Relaxed surfaces of RbScCr2O8 (Pnma)

Miller indices refer to the conventional cell with roughly a = 15.7 Å, b = 5.6 Å, c = 8.6 Å. A slab's termination, or an adsorbate's site, needn't be the most stable one. Unless it was free, the lattice is the bulk crystal's, which may come from another functional.

A (100) slab (8 Cr, 32 O, 4 Rb and 4 Sc atoms), relaxed in r2SCAN:
48
Lattice="5.6889 0 0 0 8.3653 0 0 0 32.6627" pbc="T T F"
Rb 1.422 0.065 8.308
O 4.267 7.775 9.149
O 1.422 6.312 9.853
O 2.892 1.315 10.322
O 5.642 1.315 10.322
Cr 4.267 0.387 10.422
O 1.422 3.768 10.583
Cr 1.422 5.334 11.114
Sc 1.422 2.022 11.664
O 4.267 7.963 11.847
O 0.085 5.581 12.038
O 2.759 5.581 12.038
O 1.422 0.206 12.708
O 2.903 2.673 12.955
O 5.63 2.673 12.955
Sc 4.267 6.354 13.219
Cr 4.267 2.979 13.826
O 4.267 4.571 14.294
Cr 1.422 8.034 14.26
O 0.046 7.124 14.511
O 2.799 7.124 14.511
O 4.267 2.101 15.153
O 1.422 0.887 15.279
Rb 1.422 4.059 15.777
Rb 4.267 8.242 16.886
O 4.267 5.069 17.383
O 1.422 6.283 17.51
O 2.89 2.941 18.151
O 5.643 2.941 18.151
O 1.422 0.388 18.369
Cr 4.267 3.851 18.402
Cr 1.422 7.161 18.836
Sc 1.422 2.171 19.444
O 0.059 6.856 19.707
O 2.786 6.856 19.707
O 4.267 4.389 19.954
O 2.93 1.399 20.624
O 5.604 1.399 20.624
O 1.422 3.78 20.816
Sc 4.267 6.205 20.999
Cr 4.267 1.151 21.549
O 4.267 7.95 22.08
Cr 1.422 4.57 22.241
O 0.047 5.498 22.341
O 2.797 5.498 22.341
O 4.267 2.129 22.81
O 1.422 3.593 23.514
Rb 4.267 4.248 24.355

A (011) slab (24 Cr, 96 O, 12 Rb and 12 Sc atoms), relaxed in r2SCAN with the first 84 atoms held:
144
Lattice="10.1164 0 0 0 15.5475 0 0 0 32.3963" pbc="T T F"
O 6.503 0.414 12.376
O 1.445 7.36 12.376
O 9.383 0.344 12.539
O 4.204 1.819 12.457
O 9.263 5.955 12.457
O 4.325 7.43 12.539
Rb 9.553 11.053 12.654
Rb 4.495 12.268 12.654
Cr 9.832 1.891 12.844
Cr 4.774 5.883 12.844
O 7.521 8.188 13.068
O 2.462 15.133 13.068
O 2.667 9.917 13.196
O 7.725 13.404 13.196
Cr 5.513 1.301 13.347
Cr 0.455 6.473 13.347
O 6.217 10.369 13.826
O 1.159 12.952 13.826
O 6.277 2.595 13.866
O 1.219 5.179 13.866
Cr 6.981 9.075 14.345
Cr 1.923 14.246 14.345
O 9.828 2.143 14.496
O 4.77 5.63 14.496
O 4.974 0.414 14.624
O 10.032 7.36 14.624
Cr 2.663 9.665 14.848
Cr 7.721 13.657 14.848
Rb 2.942 3.279 15.038
Rb 8 4.494 15.038
O 3.112 8.118 15.154
O 8.29 9.593 15.235
O 3.232 13.728 15.235
O 8.17 15.204 15.154
O 5.992 8.188 15.316
O 0.933 15.133 15.316
O 1.128 9.917 15.459
O 3.667 10.686 15.531
O 8.725 12.635 15.531
O 6.186 13.404 15.459
Sc 9.597 0.852 16.124
Sc 4.539 6.922 16.124
Sc 9.815 8.626 16.272
Sc 4.757 14.696 16.272
O 8.168 2.143 16.937
O 5.629 2.913 16.865
O 0.571 4.861 16.865
O 3.109 5.63 16.937
O 3.304 0.414 17.08
O 8.362 7.36 17.08
O 6.184 0.344 17.243
O 1.005 1.819 17.161
O 6.063 5.955 17.161
O 1.125 7.43 17.243
Rb 6.354 11.053 17.358
Rb 1.296 12.268 17.358
Cr 6.633 1.891 17.548
Cr 1.575 5.883 17.548
O 4.321 8.188 17.772
O 9.38 15.133 17.772
O 9.584 9.917 17.9
O 4.526 13.404 17.9
Cr 2.314 1.301 18.051
Cr 7.372 6.473 18.051
O 3.018 10.369 18.53
O 8.077 12.952 18.53
O 3.078 2.595 18.571
O 8.136 5.179 18.571
Cr 3.782 9.075 19.05
Cr 8.841 14.246 19.05
O 6.629 2.143 19.2
O 1.57 5.63 19.2
O 1.775 0.414 19.328
O 6.833 7.36 19.328
Cr 9.58 9.665 19.552
Cr 4.522 13.657 19.552
Rb 9.859 3.279 19.742
Rb 4.801 4.494 19.742
O 10.029 8.118 19.858
O 5.091 9.593 19.94
O 0.033 13.728 19.94
O 4.971 15.204 19.858
O 2.792 8.188 20.02
O 7.851 15.133 20.02
O 0.077 8.622 7.971
O 5.135 14.7 7.971
O 5.854 10.094 8.627
Rb 2.89 11.138 8.584
Rb 7.948 12.183 8.584
O 0.796 13.227 8.627
Cr 0.106 8.877 9.53
Cr 5.164 14.444 9.53
O 9.682 10.366 9.829
O 4.623 12.956 9.829
O 1.731 8.839 10.056
O 6.789 14.482 10.056
Cr 5.906 9.679 10.175
Cr 0.848 13.642 10.175
O 4.207 0.007 10.345
O 9.265 7.767 10.345
O 6.444 8.106 10.347
O 1.386 15.216 10.347
O 4.336 9.804 10.804
O 9.394 13.518 10.804
O 6.868 10.709 10.945
O 1.81 12.613 10.945
Sc 2.69 0.776 11.474
Sc 7.748 6.998 11.474
Sc 2.911 8.62 11.659
Sc 7.969 14.701 11.659
O 1.251 2.089 12.204
O 8.835 2.901 12.168
O 3.777 4.873 12.168
O 6.309 5.684 12.204
O 8.045 9.863 20.192
O 0.46 10.675 20.229
O 5.518 12.647 20.229
O 2.987 13.458 20.192
Sc 6.385 0.846 20.737
Sc 1.327 6.928 20.737
Sc 6.605 8.549 20.922
Sc 1.547 14.772 20.922
O 2.427 2.935 21.451
O 7.486 4.839 21.451
O 4.959 2.03 21.593
O 10.018 5.744 21.593
O 2.851 0.332 22.049
O 7.909 7.442 22.049
O 5.088 7.781 22.052
O 0.03 15.54 22.052
Cr 3.389 1.905 22.221
Cr 8.448 5.868 22.221
O 7.565 1.065 22.34
O 2.506 6.709 22.34
O 9.73 2.592 22.568
O 4.672 5.182 22.568
Cr 9.19 1.103 22.867
Cr 4.131 6.67 22.867
O 3.441 2.32 23.77
Rb 6.406 3.364 23.812
Rb 1.348 4.41 23.812
O 8.5 5.453 23.77
O 9.218 0.848 24.426
O 4.16 6.926 24.426

A (001) slab (16 Cr, 64 O, 8 Rb and 8 Sc atoms), relaxed in r2SCAN with the first 56 atoms held:
96
Lattice="5.6889 0 0 0 15.5475 0 0 0 34.4403" pbc="T T F"
Cr 4.267 1.891 12.728
O 1.422 9.593 12.658
O 1.422 15.204 12.804
Rb 1.422 4.494 13.009
Rb 4.267 11.053 13.066
O 4.267 0.344 13.271
Cr 1.422 13.657 13.347
O 4.267 5.955 13.417
O 4.267 2.913 13.942
Cr 1.422 9.075 14.241
O 0.054 13.404 14.272
O 2.791 13.404 14.272
O 0.063 8.188 14.513
O 2.782 8.188 14.513
Sc 4.267 14.696 14.997
O 1.422 2.595 15.093
O 1.422 10.369 15.165
Sc 4.267 6.922 15.261
O 0.063 0.414 15.744
O 2.782 0.414 15.744
Cr 1.422 1.301 16.017
O 0.054 5.63 15.985
O 2.791 5.63 15.985
O 4.267 10.686 16.315
O 4.267 13.728 16.841
Cr 1.422 5.883 16.911
O 4.267 8.118 16.986
Rb 4.267 3.279 17.192
Rb 1.422 12.268 17.248
O 1.422 7.43 17.454
Cr 4.267 9.665 17.53
O 1.422 1.819 17.599
O 1.422 4.861 18.125
Cr 4.267 14.246 18.424
O 2.898 9.917 18.455
O 5.635 9.917 18.455
O 2.907 15.133 18.696
O 5.626 15.133 18.696
Sc 1.422 8.626 19.18
O 4.267 5.179 19.275
O 4.267 12.952 19.348
Sc 1.422 0.852 19.443
O 2.907 7.36 19.927
O 5.626 7.36 19.927
O 2.898 2.143 20.168
O 5.635 2.143 20.168
Cr 4.267 6.473 20.199
O 1.422 12.635 20.498
O 1.422 9.593 21.024
Cr 4.267 1.891 21.094
O 1.422 15.204 21.169
Rb 1.422 4.494 21.375
Rb 4.267 11.053 21.431
O 4.267 0.344 21.637
Cr 1.422 13.657 21.712
O 4.267 5.955 21.782
O 4.267 10.66 7.99
O 4.267 8.106 8.485
O 4.267 13.594 8.697
Rb 1.422 12.186 9.009
Cr 4.267 9.549 9.127
O 2.863 9.752 10.08
O 5.671 9.752 10.08
Cr 4.267 14.397 10.075
O 2.871 15.34 10.156
O 5.662 15.34 10.156
Sc 1.422 8.613 10.906
O 4.267 4.983 10.998
Sc 1.422 0.779 11.141
O 4.267 13.332 11.274
O 2.884 7.192 11.427
O 5.65 7.192 11.427
O 2.879 2.141 11.83
O 5.654 2.141 11.83
Cr 4.267 6.346 11.787
O 1.422 12.621 12.147
O 4.267 2.927 22.294
O 0.035 13.406 22.611
O 2.809 13.406 22.611
Cr 1.422 9.202 22.653
O 0.039 8.356 23.013
O 2.805 8.356 23.013
O 1.422 2.215 23.166
Sc 4.267 14.768 23.299
O 1.422 10.565 23.443
Sc 4.267 6.934 23.534
O 0.027 0.207 24.284
O 2.817 0.207 24.284
Cr 1.422 1.151 24.365
O 0.018 5.795 24.36
O 2.826 5.795 24.36
Cr 1.422 5.999 25.314
Rb 4.267 3.362 25.432
O 1.422 1.954 25.744
O 1.422 7.442 25.956
O 1.422 4.887 26.451

A (101) slab (16 Cr, 64 O, 8 Rb and 8 Sc atoms), relaxed in r2SCAN with the first 58 atoms held:
96
Lattice="5.6889 0 0 0 17.6552 0 0 0 33.0252" pbc="T T F"
Cr 4.267 16.585 12.206
O 4.267 14.965 12.46
O 1.422 5.532 12.786
O 0.054 12.3 12.757
O 2.791 12.3 12.757
O 4.267 6.359 12.872
O 2.898 17.246 12.901
O 5.635 17.246 12.901
O 1.422 14.581 13.198
O 1.422 2.952 13.412
O 1.422 9.205 13.41
Cr 1.422 12.961 13.453
Cr 1.422 4.427 13.998
Sc 1.422 16.452 14.151
Cr 1.422 8.503 14.836
O 0.054 4.643 14.932
O 2.791 4.643 14.932
Rb 4.267 10.802 14.934
Rb 4.267 2.001 14.984
Sc 4.267 6.124 14.959
O 0.063 7.593 15.017
O 2.782 7.593 15.017
O 1.422 12.637 15.006
O 1.422 0.522 15.317
O 2.907 15.691 15.409
O 5.626 15.691 15.409
O 4.267 13.462 15.869
O 1.422 9.709 15.985
Cr 4.267 15.039 16.069
Cr 1.422 0.816 16.956
O 4.267 6.145 17.041
O 1.422 2.393 17.156
O 0.063 0.164 17.616
O 2.782 0.164 17.616
O 4.267 15.332 17.709
O 4.267 3.218 18.019
O 2.907 8.262 18.009
O 5.626 8.262 18.009
Rb 1.422 13.854 18.042
Rb 1.422 5.053 18.091
Sc 1.422 9.731 18.067
O 2.898 11.212 18.093
O 5.635 11.212 18.093
Cr 4.267 7.352 18.189
Sc 4.267 17.058 18.874
Cr 4.267 11.428 19.028
Cr 4.267 2.893 19.572
O 4.267 6.65 19.616
O 4.267 12.903 19.613
O 4.267 1.274 19.827
O 0.054 16.264 20.124
O 2.791 16.264 20.124
O 1.422 9.495 20.153
O 4.267 10.323 20.239
O 2.898 3.554 20.268
O 5.635 3.554 20.268
O 1.422 0.889 20.565
Cr 1.422 16.925 20.819
O 1.422 13.923 7.998
Cr 1.422 13.939 9.571
O 4.267 2.148 9.958
O 0.046 13.103 10.142
O 2.799 13.103 10.142
O 1.422 15.446 10.109
Rb 1.422 0.718 10.443
O 2.879 4.409 10.358
O 5.654 4.409 10.358
O 2.889 7.265 10.726
O 5.644 7.265 10.726
O 4.267 16.911 10.663
Cr 4.267 3.533 10.759
Sc 1.422 5.714 10.797
Rb 1.422 10.188 10.866
Sc 4.267 13.201 11.487
Cr 4.267 7.466 11.643
O 4.267 8.968 12.197
O 4.267 3.216 12.324
O 1.422 12.638 20.701
O 1.422 6.887 20.828
Cr 1.422 8.388 21.382
Sc 1.422 2.654 21.538
Rb 4.267 5.667 22.159
Sc 4.267 10.14 22.228
O 0.044 8.59 22.299
O 2.8 8.59 22.299
Cr 1.422 12.321 22.266
O 1.422 16.599 22.362
Rb 4.267 15.137 22.582
O 0.035 11.446 22.668
O 2.81 11.446 22.668
O 4.267 0.409 22.917
O 2.89 2.751 22.883
O 5.643 2.751 22.883
O 1.422 13.706 23.067
Cr 4.267 1.916 23.454
O 4.267 1.932 25.027

A (101) slab (24 Cr, 96 O, 12 Rb and 12 Sc atoms), relaxed in r2SCAN with the first 52 atoms held:
144
Lattice="5.6889 0 0 0 17.6552 0 0 0 40.3919" pbc="T T F"
O 1.422 9.709 15.985
Cr 4.267 15.039 16.069
Cr 1.422 0.816 16.956
O 4.267 6.145 17.041
O 1.422 2.393 17.156
O 0.063 0.164 17.616
O 2.782 0.164 17.616
O 4.267 15.332 17.709
O 4.267 3.218 18.019
O 2.907 8.262 18.009
O 5.626 8.262 18.009
Rb 1.422 13.854 18.042
Rb 1.422 5.053 18.091
Sc 1.422 9.731 18.067
O 2.898 11.212 18.093
O 5.635 11.212 18.093
Cr 4.267 7.352 18.189
Sc 4.267 17.058 18.874
Cr 4.267 11.428 19.028
Cr 4.267 2.893 19.572
O 4.267 6.65 19.616
O 4.267 12.903 19.613
O 4.267 1.274 19.827
O 0.054 16.264 20.124
O 2.791 16.264 20.124
O 1.422 9.495 20.153
O 4.267 10.323 20.239
O 2.898 3.554 20.268
O 5.635 3.554 20.268
O 1.422 0.889 20.565
O 1.422 6.915 20.779
O 1.422 13.168 20.776
Cr 1.422 16.925 20.819
Cr 1.422 8.391 21.364
Sc 1.422 2.76 21.518
Cr 1.422 12.466 22.203
O 0.054 8.607 22.299
O 2.791 8.607 22.299
Sc 4.267 10.087 22.325
Rb 4.267 14.765 22.301
Rb 4.267 5.964 22.35
O 0.063 11.556 22.383
O 2.782 11.556 22.383
O 1.422 16.601 22.373
O 1.422 4.486 22.683
O 2.907 1.999 22.776
O 5.626 1.999 22.776
O 4.267 17.425 23.235
Cr 4.267 1.347 23.436
O 1.422 13.673 23.351
Cr 1.422 4.779 24.323
O 4.267 10.109 24.407
O 1.422 13.679 8.214
Cr 1.422 13.755 9.786
O 4.267 2.214 10.173
O 2.881 4.51 10.331
O 5.652 4.51 10.331
O 1.422 15.283 10.264
Rb 1.422 0.617 10.412
O 0.053 12.927 10.385
O 2.792 12.927 10.385
O 4.267 16.951 10.632
O 2.882 7.354 10.702
O 5.651 7.354 10.702
Cr 4.267 3.68 10.817
Sc 1.422 5.797 10.832
Rb 1.422 10.174 10.909
Cr 4.267 7.657 11.579
Sc 4.267 13.027 11.727
O 4.267 9.211 11.976
Cr 4.267 16.57 12.164
O 4.267 3.551 12.412
O 4.267 14.928 12.36
O 1.422 5.482 12.807
O 4.267 6.686 12.908
O 2.901 17.206 12.874
O 5.633 17.206 12.874
O 0.043 12.168 13.05
O 2.801 12.168 13.05
O 1.422 14.479 13.319
O 1.422 9.075 13.422
O 1.422 2.899 13.516
Cr 1.422 12.873 13.682
Cr 1.422 4.389 14.053
Sc 1.422 16.414 14.155
Rb 4.267 1.979 14.797
Sc 4.267 6.125 14.939
Cr 1.422 8.457 14.885
O 0.06 4.636 14.973
O 2.784 4.636 14.973
O 0.068 7.557 15.115
O 2.776 7.557 15.115
Rb 4.267 10.753 15.189
O 1.422 0.497 15.315
O 1.422 12.664 15.258
O 2.911 15.696 15.407
O 5.622 15.696 15.407
O 4.267 13.464 15.863
O 1.422 6.354 24.529
O 0.067 4.122 24.985
O 2.777 4.122 24.985
O 4.267 1.666 25.077
O 4.267 7.154 25.134
Rb 1.422 9.065 25.203
O 2.913 12.261 25.277
O 5.62 12.261 25.277
O 2.905 15.182 25.419
O 5.629 15.182 25.419
Cr 4.267 11.361 25.507
Sc 1.422 13.693 25.453
Rb 1.422 0.184 25.595
Sc 4.267 3.404 26.237
Cr 4.267 15.429 26.339
Cr 4.267 6.945 26.71
O 4.267 16.919 26.876
O 4.267 10.743 26.97
O 4.267 5.339 27.072
O 2.888 7.65 27.342
O 5.646 7.65 27.342
O 0.056 2.612 27.518
O 2.788 2.612 27.518
O 1.422 13.132 27.484
O 4.267 14.336 27.585
O 1.422 4.89 28.032
O 1.422 16.267 27.98
Cr 1.422 3.248 28.228
O 1.422 10.607 28.416
Sc 1.422 6.791 28.665
Cr 1.422 12.161 28.813
Rb 4.267 9.645 29.483
Sc 4.267 14.021 29.56
Cr 1.422 16.138 29.575
O 0.038 12.464 29.69
O 2.807 12.464 29.69
O 1.422 2.867 29.76
Rb 4.267 1.546 29.98
O 2.897 6.891 30.007
O 5.636 6.891 30.007
O 4.267 4.536 30.128
O 0.036 15.308 30.061
O 2.808 15.308 30.061
O 1.422 17.604 30.219
Cr 4.267 6.063 30.606
O 4.267 6.139 32.178

A (100) slab (8 Cr, 32 O, 4 Rb and 4 Sc atoms), relaxed in r2SCAN:
48
Lattice="5.6889 0 0 0 8.3653 0 0 0 30.2324" pbc="T T F"
O 4.267 7.423 8.387
Rb 4.267 3.961 8.583
O 1.422 6.339 8.664
O 2.923 1.257 9.097
O 5.611 1.257 9.097
Cr 4.267 0.297 9.363
O 1.422 3.813 9.373
Cr 1.422 5.402 9.929
Sc 1.422 1.933 10.346
O 0.051 5.652 10.813
O 2.794 5.652 10.813
O 4.267 8.152 10.928
O 1.422 0.252 11.595
O 2.913 2.743 11.595
O 5.621 2.743 11.595
Sc 4.267 6.423 12.091
Cr 4.267 2.989 12.5
O 4.267 4.562 13.047
Cr 1.422 8.066 13.138
O 0.057 7.135 13.387
O 2.788 7.135 13.387
O 4.267 2.034 13.77
O 1.422 0.909 14.166
Rb 1.422 4.192 14.5
Rb 4.267 0.009 15.732
O 4.267 5.092 16.067
O 1.422 6.216 16.462
O 2.901 2.952 16.845
O 5.632 2.952 16.845
Cr 4.267 3.883 17.094
O 1.422 0.379 17.185
Cr 1.422 7.171 17.733
Sc 1.422 2.241 18.141
O 4.267 4.435 18.638
O 0.068 6.926 18.638
O 2.776 6.926 18.638
O 1.422 3.97 19.305
O 2.895 1.47 19.419
O 5.638 1.47 19.419
Sc 4.267 6.116 19.887
Cr 4.267 1.219 20.303
Cr 1.422 4.48 20.869
O 4.267 7.995 20.859
O 0.078 5.439 21.135
O 2.766 5.439 21.135
O 4.267 2.157 21.569
Rb 1.422 8.143 21.65
O 1.422 3.24 21.845

A (210) slab (24 Cr, 96 O, 12 Rb and 12 Sc atoms), relaxed in r2SCAN with the first 76 atoms held:
144
Lattice="8.3653 0 0 0 19.2661 0 0 0 32.1173" pbc="T T F"
O 2.948 5.746 12.541
O 1.235 15.379 12.541
O 7.13 1.252 12.777
O 3.949 8.625 12.819
O 5.418 10.885 12.777
O 0.234 18.258 12.819
Rb 8.337 4.021 12.974
Rb 4.211 13.654 12.974
O 5.088 4.317 13.191
O 7.46 13.95 13.191
O 6.889 7.21 13.468
O 5.659 16.843 13.468
Cr 8.056 0.24 13.732
Cr 4.492 9.873 13.732
Cr 3.873 5.141 13.794
Cr 0.309 14.774 13.794
O 1.476 7.804 14.058
O 2.707 17.437 14.058
O 0.905 1.064 14.336
O 3.278 10.698 14.336
Rb 4.155 1.36 14.552
Rb 0.028 10.993 14.552
O 2.948 4.129 14.749
O 4.416 6.39 14.708
O 1.235 13.763 14.749
O 8.132 16.023 14.708
O 5.418 9.269 14.986
O 7.13 18.902 14.986
Sc 6.142 7.355 15.414
Sc 6.406 16.988 15.414
O 6.238 2.893 15.674
Cr 1.203 7.717 15.679
O 6.31 12.526 15.674
Cr 2.979 17.35 15.679
O 6.889 5.456 15.865
O 5.659 15.089 15.865
O 7.986 8.135 15.985
O 4.562 17.768 15.985
O 0.379 3.519 16.132
O 3.803 13.152 16.132
O 1.476 6.199 16.253
O 2.707 15.832 16.253
Cr 7.162 3.937 16.438
O 2.127 8.761 16.443
Cr 5.386 13.571 16.438
O 2.055 18.394 16.443
Sc 2.223 4.3 16.703
Sc 1.959 13.933 16.703
O 2.948 2.386 17.132
O 1.235 12.019 17.132
O 3.949 5.265 17.409
O 5.418 7.525 17.368
O 0.234 14.898 17.409
O 7.13 17.158 17.368
Rb 8.337 0.661 17.565
Rb 4.211 10.294 17.565
O 5.088 0.957 17.782
O 7.46 10.59 17.782
O 6.889 3.85 18.059
O 5.659 13.483 18.059
Cr 4.492 6.513 18.323
Cr 8.056 16.146 18.323
Cr 3.873 1.782 18.385
Cr 0.309 11.415 18.385
O 1.476 4.445 18.649
O 2.707 14.078 18.649
O 3.278 7.338 18.926
O 0.905 16.971 18.926
Rb 0.028 7.634 19.143
Rb 4.155 17.267 19.143
O 2.948 0.77 19.34
O 4.416 3.03 19.299
O 1.235 10.403 19.34
O 8.132 12.663 19.299
O 5.418 5.909 19.576
O 7.13 15.542 19.576
O 3.073 8.793 7.783
O 1.11 18.426 7.783
O 5.028 7.363 8.652
O 7.52 16.996 8.652
Cr 3.937 8.454 9.047
Cr 0.246 18.087 9.047
O 2.395 1.319 9.572
O 1.788 10.952 9.572
O 7.851 0.252 9.651
O 4.697 9.885 9.651
Rb 4.03 4.888 9.999
Rb 0.153 14.521 9.999
O 2.964 7.721 10.247
O 1.218 17.354 10.247
O 4.815 1.697 10.673
O 7.733 11.33 10.673
Sc 6.454 0.636 10.924
Sc 6.094 10.269 10.924
Cr 3.134 1.395 10.958
Cr 1.048 11.028 10.958
O 6.822 8.459 11.092
O 5.726 18.093 11.092
O 6.352 5.832 11.264
O 6.196 15.465 11.264
O 0.421 6.674 11.641
O 3.762 16.307 11.641
O 2.539 2.633 11.801
O 1.248 9.607 11.831
O 1.644 12.267 11.801
O 2.935 19.24 11.831
Cr 7.193 7.041 11.859
Cr 5.355 16.674 11.859
Sc 2.171 7.744 12.061
Sc 2.012 17.377 12.061
Sc 6.194 3.91 20.056
Sc 6.354 13.543 20.056
O 7.117 2.048 20.287
Cr 1.173 4.614 20.259
O 5.827 9.021 20.316
O 5.431 11.681 20.287
Cr 3.01 14.247 20.259
O 6.721 18.654 20.316
O 7.945 4.98 20.476
O 4.603 14.613 20.476
O 2.013 5.822 20.853
O 2.169 15.455 20.853
O 1.543 3.195 21.025
O 2.639 12.828 21.025
Cr 7.317 0.627 21.159
Sc 2.272 1.385 21.193
Cr 5.231 10.26 21.159
Sc 1.911 11.018 21.193
O 0.632 0.324 21.444
O 3.55 9.957 21.444
O 5.401 3.934 21.871
O 7.147 13.567 21.871
Rb 4.336 6.767 22.118
Rb 8.212 16.4 22.118
O 6.578 0.703 22.545
O 3.668 1.769 22.466
O 5.97 10.336 22.545
O 0.515 11.402 22.466
Cr 4.429 3.201 23.07
Cr 8.119 12.834 23.07
O 3.337 4.291 23.465
O 0.845 13.924 23.465
O 5.292 2.861 24.334
O 7.256 12.494 24.334

A (210) slab (40 Cr, 160 O, 20 Rb and 20 Sc atoms), relaxed in r2SCAN with the first 76 atoms held:
240
Lattice="8.3653 0 0 0 19.2661 0 0 0 41.2992" pbc="T T F"
O 2.948 2.386 17.132
O 1.235 12.019 17.132
O 3.949 5.265 17.409
O 5.418 7.525 17.368
O 0.234 14.898 17.409
O 7.13 17.158 17.368
Rb 8.337 0.661 17.565
Rb 4.211 10.294 17.565
O 5.088 0.957 17.782
O 7.46 10.59 17.782
O 6.889 3.85 18.059
O 5.659 13.483 18.059
Cr 4.492 6.513 18.323
Cr 8.056 16.146 18.323
Cr 3.873 1.782 18.385
Cr 0.309 11.415 18.385
O 1.476 4.445 18.649
O 2.707 14.078 18.649
O 3.278 7.338 18.926
O 0.905 16.971 18.926
Rb 0.028 7.634 19.143
Rb 4.155 17.267 19.143
O 2.948 0.77 19.34
O 4.416 3.03 19.299
O 1.235 10.403 19.34
O 8.132 12.663 19.299
O 5.418 5.909 19.576
O 7.13 15.542 19.576
Sc 6.142 3.995 20.005
Sc 6.406 13.628 20.005
Cr 1.203 4.358 20.27
O 6.31 9.167 20.265
Cr 2.979 13.991 20.27
O 6.238 18.8 20.265
O 6.889 2.096 20.456
O 5.659 11.729 20.456
O 7.986 4.776 20.576
O 4.562 14.409 20.576
O 0.379 0.16 20.723
O 3.803 9.793 20.723
O 1.476 2.839 20.844
O 2.707 12.472 20.844
Cr 7.162 0.578 21.029
O 2.127 5.402 21.034
Cr 5.386 10.211 21.029
O 2.055 15.035 21.034
Sc 2.223 0.94 21.294
Sc 1.959 10.573 21.294
O 1.235 8.659 21.723
O 2.948 18.292 21.723
O 3.949 1.905 22
O 5.418 4.166 21.959
O 0.234 11.538 22
O 7.13 13.799 21.959
Rb 4.211 6.935 22.156
Rb 8.337 16.568 22.156
O 7.46 7.231 22.373
O 5.088 16.864 22.373
O 6.889 0.491 22.65
O 5.659 10.124 22.65
Cr 4.492 3.154 22.914
Cr 8.056 12.787 22.914
Cr 0.309 8.055 22.976
Cr 3.873 17.688 22.976
O 1.476 1.085 23.24
O 2.707 10.718 23.24
O 3.278 3.978 23.517
O 0.905 13.611 23.517
Rb 0.028 4.274 23.734
Rb 4.155 13.907 23.734
O 1.235 7.043 23.931
O 8.132 9.303 23.89
O 2.948 16.676 23.931
O 4.416 18.936 23.89
O 5.418 2.549 24.167
O 7.13 12.182 24.167
O 2.993 8.715 7.729
O 1.19 18.348 7.729
O 4.906 7.193 8.547
O 7.642 16.826 8.547
Cr 3.886 8.345 8.964
Cr 0.296 17.978 8.964
O 7.804 0.103 9.515
O 4.744 9.736 9.515
O 2.222 1.288 9.684
O 1.96 10.921 9.684
Rb 4.068 4.816 9.976
Rb 0.115 14.449 9.976
O 2.925 7.692 10.215
O 1.258 17.325 10.215
O 4.791 1.518 10.426
O 7.757 11.151 10.426
Sc 6.404 0.44 10.794
Sc 6.144 10.073 10.794
Cr 3.164 1.318 10.943
Cr 1.019 10.952 10.943
O 6.781 8.233 11.075
O 5.767 17.866 11.075
O 6.447 5.584 11.256
O 6.101 15.217 11.256
O 0.47 6.561 11.651
O 3.713 16.194 11.651
O 1.166 9.545 11.848
O 3.017 19.178 11.848
O 2.767 2.588 11.863
Cr 7.22 6.836 11.853
O 1.416 12.221 11.863
Cr 5.328 16.469 11.853
Sc 2.161 7.72 12.039
Sc 2.022 17.353 12.039
O 3.023 5.79 12.505
O 1.16 15.423 12.505
O 7.018 1.157 12.61
O 5.53 10.79 12.61
O 3.948 8.65 12.733
O 0.235 18.283 12.733
Rb 0.385 3.824 13.056
Rb 3.798 13.457 13.056
O 5.042 4.263 13.296
O 7.506 13.896 13.296
O 6.896 6.991 13.455
O 5.652 16.624 13.455
Cr 7.995 0.231 13.635
Cr 4.553 9.864 13.635
Cr 3.846 5.167 13.806
Cr 0.336 14.8 13.806
O 1.539 7.723 14.083
O 2.644 17.356 14.083
O 0.799 1.143 14.207
O 3.384 10.776 14.207
Rb 4.02 1.421 14.526
Rb 0.163 11.054 14.526
O 2.826 4.204 14.734
O 4.399 6.409 14.729
O 1.357 13.837 14.734
O 8.149 16.042 14.729
O 5.444 9.237 14.886
O 7.104 18.87 14.886
Sc 6.153 7.31 15.405
Sc 6.395 16.943 15.405
O 6.237 2.854 15.689
Cr 1.208 7.725 15.685
O 6.311 12.487 15.689
Cr 2.974 17.358 15.685
O 6.876 5.43 15.873
O 7.975 8.147 15.917
O 5.672 15.063 15.873
O 4.573 17.78 15.917
O 0.379 3.504 16.134
O 3.804 13.137 16.134
Cr 7.157 3.912 16.438
O 1.462 6.239 16.354
O 2.103 8.822 16.418
Cr 5.391 13.545 16.438
O 2.721 15.872 16.354
O 2.08 18.455 16.418
Sc 2.212 4.321 16.715
Sc 1.971 13.954 16.715
Sc 6.154 0.614 24.585
Sc 6.394 10.247 24.585
Cr 1.208 1.023 24.861
O 6.286 5.747 24.881
O 5.645 8.329 24.945
Cr 2.974 10.656 24.861
O 6.262 15.38 24.881
O 6.903 17.962 24.945
O 7.987 1.432 25.166
O 4.561 11.065 25.166
O 3.792 6.421 25.382
O 2.693 9.138 25.427
O 0.39 16.054 25.382
O 1.49 18.771 25.427
O 2.128 2.081 25.611
Cr 5.391 6.843 25.615
O 2.054 11.714 25.611
Cr 7.157 16.476 25.615
Sc 1.97 7.259 25.894
Sc 2.212 16.892 25.894
O 1.261 5.331 26.413
O 2.922 14.964 26.413
O 5.54 0.732 26.565
O 0.216 8.16 26.57
O 7.008 10.365 26.565
O 3.966 17.793 26.57
Rb 4.346 3.515 26.773
Rb 8.202 13.148 26.773
O 7.567 3.792 27.092
O 4.981 13.425 27.092
O 5.722 6.845 27.216
O 6.826 16.478 27.216
Cr 8.029 9.402 27.493
Cr 4.519 19.035 27.493
Cr 0.371 4.705 27.665
Cr 3.812 14.338 27.665
O 2.713 7.577 27.844
O 1.47 17.21 27.844
O 3.324 0.673 28.003
O 0.859 10.306 28.003
Rb 7.981 1.111 28.243
Rb 4.567 10.744 28.243
O 8.131 5.918 28.567
O 4.417 15.552 28.567
O 1.347 3.778 28.689
O 2.835 13.411 28.689
O 7.205 8.779 28.794
O 5.343 18.412 28.794
Sc 6.343 6.848 29.26
Sc 6.205 16.481 29.26
O 5.598 2.347 29.436
Cr 3.037 7.732 29.446
O 6.95 11.981 29.436
Cr 1.145 17.365 29.446
O 5.348 5.023 29.451
O 7.2 14.656 29.451
O 4.653 8.008 29.648
O 7.895 17.641 29.648
O 2.265 8.984 30.043
O 1.918 18.617 30.043
O 2.598 6.335 30.224
O 1.585 15.968 30.224
Cr 5.202 3.617 30.356
Cr 7.346 13.25 30.356
Sc 1.962 4.496 30.505
Sc 2.221 14.129 30.505
O 3.575 3.417 30.873
O 0.608 13.05 30.873
O 7.108 6.877 31.084
O 5.44 16.51 31.084
Rb 4.297 0.119 31.323
Rb 8.251 9.752 31.323
O 6.143 3.648 31.615
O 6.405 13.281 31.615
O 0.561 4.832 31.785
O 3.621 14.466 31.785
Cr 8.069 6.223 32.335
Cr 4.479 15.856 32.335
O 0.724 7.375 32.752
O 3.459 17.008 32.752
O 7.175 5.853 33.57
O 5.373 15.486 33.57
